Relaxed point defects in GeCN3H6I3 (P21/c)

Each is one defect in a periodic cell, named by the atoms that it adds and removes. Nearby atoms may have rearranged, and its site needn't be the most stable one. Unless it was free, the lattice is the bulk crystal's, which may come from another functional.

Si in place of one N atom (C8Ge8H48I24N23Si, charge +1), relaxed in r2SCAN+rVV10:
112
Lattice="9.1122 -7.2404 -0.0111 9.1122 7.2404 -0.0111 0.0483 0 15.3359" pbc="T T T"
H 9.55 -1.635 0.126
H 9.59 5.641 0.228
N 12.025 -2.076 0.281
N 2.974 -1.968 0.324
H 6.682 -4.763 0.413
H 13.032 -2.085 0.372
H 3.981 -1.997 0.412
H 6.626 2.228 0.587
N 9.978 -1.287 0.976
N 10.036 6.013 1.059
C 11.278 -1.46 1.196
C 2.24 -1.327 1.23
I 6.472 -1.357 1.513
I 15.604 -1.019 1.564
H 9.377 -0.918 1.701
H 9.473 6.51 1.734
I 8.846 -4.865 2.282
N 11.827 -1.012 2.323
N 2.818 -0.773 2.297
I 8.76 2.434 2.405
H 12.798 -1.2 2.535
H 3.803 -0.921 2.476
I 13.573 2.629 2.826
I 4.566 2.697 2.921
H 11.234 -0.69 3.08
H 2.244 -0.464 3.073
Ge 16.145 0.716 3.65
Ge 6.513 -2.914 3.787
Ge 6.629 4.295 3.894
Ge 7.043 0.673 3.954
H 11.348 -4.24 4.608
H 11.396 3.149 4.573
I 9.069 -1.034 4.797
I 9.092 6.359 4.773
H 9.977 -5.147 5.11
H 9.84 2.761 5.235
I 4.852 -1.234 5.282
I 13.987 -1.179 5.335
N 10.838 -4.682 5.364
N 10.841 2.846 5.365
H 13.316 2.513 5.688
H 4.111 3.141 5.962
I 7.184 2.382 6.266
C 11.431 2.241 6.394
C 11.506 -5.075 6.453
N 12.76 2.24 6.487
N 3.642 2.574 6.655
I 7.23 -5.029 7.102
H 16.258 -1.393 7.158
H 9.94 -6.1 7.264
N 10.699 1.661 7.341
H 13.21 1.754 7.254
N 1.806 1.377 7.362
H 9.697 1.801 7.356
H 4.133 2.343 7.512
H 7.077 -0.264 7.851
H 14.178 -1.933 8.047
N 7.571 5.599 8.055
H 8.584 5.594 8.118
H 8.477 -1.243 8.17
N 7.465 -1.138 8.2
H 2.279 1.158 8.233
H 11.143 1.325 8.188
H 4.907 -1.143 8.501
C 6.712 -2.103 8.687
N 14.646 -2.418 8.804
N 5.406 -1.99 8.764
I 11.145 -2.046 8.798
C 6.848 4.979 8.986
I 11.095 4.863 9.079
Si 7.49 -3.759 9.211
H 4.842 -2.72 9.186
H 8.904 -3.508 9.482
H 14.073 -2.689 9.596
I 13.331 1.135 9.998
I 4.35 1.188 10.018
N 7.437 4.494 10.075
H 8.433 4.608 10.221
H 6.625 -4.328 10.253
I 9.184 -6.41 10.6
I 9.127 1.152 10.557
H 6.879 4.122 10.834
Ge 11.237 -0.64 11.187
Ge 2.314 -0.758 11.388
Ge 11.488 -4.263 11.631
Ge 11.629 2.931 11.718
H 15.941 0.415 12.244
H 6.886 0.56 12.226
I 4.662 -2.601 12.419
I 13.609 -2.543 12.394
I 9.363 -2.525 12.736
H 14.42 0.995 12.862
H 5.349 1.064 12.862
N 6.34 0.907 13.006
N 15.417 0.858 12.988
I 9.583 4.759 12.993
H 8.792 -6.379 13.392
H 8.822 0.889 13.466
I 2.683 1.369 13.898
I 11.846 1.299 13.989
C 16.054 1.421 14.011
C 6.946 1.371 14.094
N 8.253 -6.01 14.168
N 8.257 1.183 14.255
H 11.692 -2.276 14.7
H 11.716 4.956 14.781
H 8.759 -5.509 14.887
N 15.379 2.149 14.899
H 14.366 2.175 14.865
H 8.737 1.621 15.032
H 5.229 2.02 14.976
N 6.241 1.999 15.035

S in place of one I atom (C8Ge8H48I23N24S, charge -1), loosely relaxed in r2SCAN+rVV10:
112
Lattice="9.1122 -7.2404 -0.0111 9.1122 7.2404 -0.0111 0.0483 0 15.3359" pbc="T T T"
N 12.02 -2.059 0.229
N 2.89 -2.033 0.213
H 3.903 -2.047 0.223
H 13.032 -2.018 0.228
H 9.528 5.699 0.225
H 9.529 -1.714 0.274
H 6.434 -5.007 0.382
H 6.592 2.339 0.571
N 10.011 -1.307 1.069
N 10.019 6.013 1.057
C 2.22 -1.406 1.177
C 11.329 -1.435 1.18
I 6.458 -1.329 1.359
I 15.586 -1.329 1.373
H 9.461 -0.951 1.84
H 9.485 6.385 1.831
N 11.958 -0.93 2.242
I 8.769 -4.836 2.284
H 12.958 -1.054 2.347
N 2.862 -0.951 2.254
H 3.855 -1.118 2.366
I 8.87 2.419 2.406
I 13.707 2.549 2.892
I 4.63 2.554 2.916
H 11.427 -0.598 3.037
H 2.34 -0.607 3.05
Ge 6.683 -2.967 3.646
Ge 6.735 4.286 3.689
Ge 16.146 0.672 3.902
Ge 7.086 0.673 3.967
H 11.459 -4.202 4.529
I 9.191 -1.076 4.75
I 9.168 6.187 4.724
H 11.725 2.882 4.829
H 9.926 -4.713 5.174
N 10.92 -4.568 5.303
I 4.935 -1.222 5.273
I 14.042 -1.202 5.251
H 10.123 2.429 5.334
N 11.104 2.545 5.555
H 4.29 2.728 5.787
I 7.3 -4.927 6.219
I 7.327 2.297 6.265
H 13.55 2.564 6.306
C 11.532 -5.042 6.388
N 3.729 2.377 6.553
C 11.597 2.056 6.695
N 12.896 2.167 6.966
H 7.081 -1.359 7.085
H 16.167 -1.284 7.079
H 9.824 -5.666 7.303
N 10.836 -5.667 7.335
H 4.199 2.009 7.374
H 9.792 1.5 7.46
N 10.797 1.457 7.573
H 13.241 1.849 7.868
H 5.035 -1.946 8.015
H 14.105 -1.878 7.993
N 7.527 -1.578 7.968
H 8.54 -1.546 8.022
N 7.505 5.699 7.961
H 8.519 5.681 7.992
H 2.173 1.34 8.227
H 11.169 1.23 8.495
N 5.524 -2.395 8.781
N 14.596 -2.291 8.776
C 6.836 -2.188 8.93
C 6.806 5.059 8.901
I 11.066 -2.218 8.994
I 11.024 4.988 8.962
H 14.046 -2.666 9.539
H 4.971 -2.629 9.601
N 7.453 -2.617 10.026
I 4.278 1.193 10
N 7.426 4.548 9.958
H 8.429 4.65 10.07
H 8.441 -2.432 10.162
S 12.864 1.205 10.326
I 9.17 -6.12 10.475
I 9.005 1.051 10.631
H 6.891 4.197 10.743
H 6.913 -2.93 10.825
Ge 2.133 -0.66 11.34
Ge 11.456 -0.433 11.283
Ge 11.574 2.804 11.47
Ge 11.454 -4.15 11.672
H 15.98 0.629 11.999
I 4.601 -2.598 12.337
H 6.772 0.579 12.252
I 13.721 -2.538 12.42
H 14.416 1.178 12.506
N 15.384 0.985 12.738
H 5.243 1.059 12.929
N 6.241 0.922 13.043
I 9.322 5.05 12.957
I 9.353 -2.677 13.083
H 8.701 -6.43 13.385
H 8.732 0.936 13.44
I 2.66 1.337 13.915
C 15.934 1.405 13.875
I 11.698 1.373 13.982
N 8.11 -6.076 14.128
C 6.87 1.427 14.099
N 8.187 1.275 14.225
H 11.605 -2.293 14.691
H 14.194 2.079 14.684
H 11.579 4.975 14.669
N 15.203 2.036 14.794
H 8.568 -5.633 14.915
H 8.689 1.736 14.974
H 5.176 2.097 15.003
N 6.189 2.09 15.035

S in place of one I atom (C8Ge8H48I23N24S, charge +1), loosely relaxed in r2SCAN+rVV10:
112
Lattice="9.1122 -7.2404 -0.0111 9.1122 7.2404 -0.0111 0.0483 0 15.3359" pbc="T T T"
H 3.935 -2.005 0.33
N 2.925 -1.95 0.273
H 9.543 -1.729 0.34
H 9.534 5.657 0.314
H 6.383 -5.03 0.44
N 12.033 -2.158 0.367
H 13.046 -2.144 0.412
H 6.558 2.456 0.553
N 10.026 -1.302 1.12
N 10.032 6.088 1.084
C 2.235 -1.318 1.223
C 11.332 -1.492 1.287
I 6.461 -1.31 1.349
I 15.592 -1.333 1.369
H 9.464 -0.931 1.876
H 9.487 6.421 1.87
I 8.771 -4.795 2.3
N 11.946 -0.978 2.349
N 2.861 -0.817 2.284
H 3.857 -0.966 2.407
I 8.865 2.448 2.407
H 12.939 -1.126 2.49
I 4.644 2.562 2.923
I 13.7 2.55 2.891
H 11.403 -0.606 3.119
H 2.328 -0.475 3.074
Ge 6.697 -2.958 3.641
Ge 6.78 4.286 3.68
Ge 16.149 0.668 3.944
Ge 7.063 0.66 3.999
H 11.465 -4.13 4.475
H 11.641 2.957 4.736
I 9.182 6.211 4.749
I 9.16 -1.075 4.785
H 9.926 -4.6 5.139
N 10.923 -4.465 5.261
I 4.906 -1.166 5.258
I 14.066 -1.16 5.266
H 10.052 2.518 5.296
N 11.045 2.614 5.481
H 4.293 2.795 5.725
H 13.514 2.556 6.102
I 7.3 -4.909 6.234
I 7.315 2.296 6.288
C 11.53 -4.903 6.361
N 3.732 2.516 6.522
C 11.575 2.085 6.58
N 12.883 2.213 6.816
H 16.286 -1.308 7.084
H 6.977 -1.209 7.1
H 9.819 -5.553 7.259
N 10.827 -5.486 7.331
H 4.212 2.101 7.311
H 9.799 1.472 7.364
N 10.807 1.455 7.467
H 13.293 1.728 7.604
H 14.184 -1.929 7.831
H 4.972 -2.059 7.868
N 7.422 -1.479 7.971
H 8.431 -1.425 8.023
H 8.579 5.569 8.041
N 7.571 5.651 7.986
H 2.166 1.483 8.207
H 11.199 1.211 8.372
N 5.449 -2.432 8.682
N 14.604 -2.295 8.679
C 6.746 -2.198 8.863
C 6.808 5.003 8.866
I 11.055 -2.096 9.075
I 11.021 4.739 9.183
H 4.89 -2.812 9.435
H 14.012 -2.748 9.363
N 7.369 -2.692 9.934
N 7.358 4.447 9.946
H 8.322 -2.422 10.141
I 4.312 1.413 10.074
H 8.351 4.534 10.125
S 12.826 1.039 10.359
I 9.288 -6.128 10.517
I 9.052 0.984 10.637
H 6.825 -3.094 10.688
H 6.772 4.078 10.682
Ge 11.399 -0.51 11.246
Ge 11.486 -4.263 11.538
Ge 2.112 -0.786 11.451
Ge 11.564 2.695 11.515
H 16.064 0.592 12.074
I 4.525 -2.845 12.346
I 13.467 -2.179 12.288
H 6.79 0.429 12.385
H 14.477 1.101 12.549
N 15.447 0.942 12.795
I 9.507 -2.295 12.851
H 5.257 0.99 12.978
I 9.385 4.963 12.957
N 6.246 0.833 13.137
H 8.766 -6.362 13.49
H 8.732 0.815 13.61
I 11.662 1.071 13.895
C 15.959 1.39 13.943
I 2.636 1.486 13.87
N 8.148 -5.985 14.195
C 6.865 1.437 14.151
N 8.177 1.304 14.3
H 14.17 1.949 14.735
H 11.649 -2.382 14.815
H 11.623 4.982 14.752
N 15.176 1.971 14.852
H 5.153 2.111 15.021
N 6.165 2.163 15.023
H 8.547 -5.657 15.068
H 8.648 1.708 15.102

S in place of one I atom (C8Ge8H48I23N24S, atomic moments summing to 0.7 μB), relaxed in r2SCAN+rVV10:
112
Lattice="9.1122 -7.2404 -0.0111 9.1122 7.2404 -0.0111 0.0483 0 15.3359" pbc="T T T"
H 9.683 5.486 0.118
N 3.082 -2.076 0.191
H 4.091 -2.05 0.282
N 12.109 -1.91 0.278
H 9.596 -1.632 0.274
H 13.12 -1.912 0.352
H 6.67 -4.922 0.538
H 6.65 2.284 0.541
N 10.125 5.826 0.965
C 2.326 -1.536 1.147
N 10.059 -1.195 1.061
C 11.375 -1.32 1.22
I 15.63 -1.323 1.332
I 6.532 -1.307 1.397
H 9.533 6.134 1.727
H 9.481 -0.859 1.822
I 8.85 -4.792 2.35
N 2.889 -1.113 2.277
N 11.958 -0.827 2.311
H 3.887 -1.205 2.424
I 8.8 2.42 2.356
H 12.952 -0.949 2.461
I 4.579 2.557 2.887
I 13.741 2.568 2.873
H 2.311 -0.814 3.054
H 11.392 -0.532 3.097
Ge 6.754 -2.968 3.691
Ge 6.712 4.273 3.652
Ge 16.173 0.652 3.917
Ge 7.022 0.652 4.015
H 11.456 3.001 4.512
H 11.457 -4.148 4.586
I 9.171 6.163 4.716
I 9.142 -1.052 4.829
H 9.906 -4.61 5.219
I 14.028 -1.162 5.233
H 9.906 2.543 5.156
I 4.948 -1.207 5.315
N 10.901 2.67 5.292
N 10.901 -4.483 5.364
H 4.274 2.67 5.814
H 13.377 2.707 5.78
I 7.27 -4.96 6.253
I 7.259 2.337 6.28
C 11.5 -5.038 6.416
C 11.495 2.235 6.4
N 3.706 2.321 6.576
N 12.806 2.409 6.562
H 16.07 -1.207 7.059
H 7.134 -1.614 7.235
H 9.769 -5.669 7.284
N 10.781 -5.687 7.329
H 9.766 1.625 7.288
H 4.178 1.839 7.331
N 10.778 1.64 7.352
H 13.276 2.013 7.368
H 4.963 -2.144 7.9
H 14.034 -1.904 7.935
N 7.411 5.776 7.94
H 8.424 5.792 7.978
N 7.442 -1.762 8.188
H 2.101 1.243 8.203
H 11.203 1.439 8.25
H 8.431 -1.675 8.394
N 14.529 -2.334 8.706
N 5.329 -2.476 8.786
C 6.728 5.094 8.859
I 10.906 5.063 8.924
I 11.017 -2.367 9.13
C 6.602 -2.238 9.103
H 13.983 -2.696 9.479
H 4.665 -2.646 9.534
N 7.357 4.569 9.908
H 8.349 4.728 10.041
I 4.257 0.994 10.054
I 13.325 1.197 10.054
N 7.023 -2.503 10.338
I 9.058 0.893 10.508
I 9.151 -6.017 10.561
H 7.982 -2.344 10.618
H 6.824 4.206 10.689
H 6.347 -2.755 11.05
Ge 2.413 -0.826 11.329
Ge 11.32 -0.609 11.297
Ge 11.41 -4.341 11.599
Ge 11.501 3.174 11.626
S 3.971 -2.379 12.098
H 6.893 0.547 12.214
H 16.005 0.539 12.223
I 13.672 -2.633 12.367
I 9.357 4.916 12.838
H 5.352 0.993 12.883
H 14.469 1.041 12.866
I 9.546 -2.594 12.99
N 6.347 0.851 13.013
N 15.462 0.897 12.999
H 8.837 0.978 13.393
H 8.829 -6.418 13.479
I 2.7 1.141 13.825
I 11.857 1.547 13.906
C 6.961 1.388 14.066
C 16.081 1.403 14.064
N 8.277 -6.019 14.229
N 8.283 1.274 14.188
H 11.862 4.983 14.593
H 11.74 -2.162 14.726
H 14.377 2.083 14.943
H 8.763 -5.596 15.011
H 8.762 1.719 14.961
H 5.241 1.983 14.979
N 6.253 2.007 15.009
N 15.391 2.086 14.979
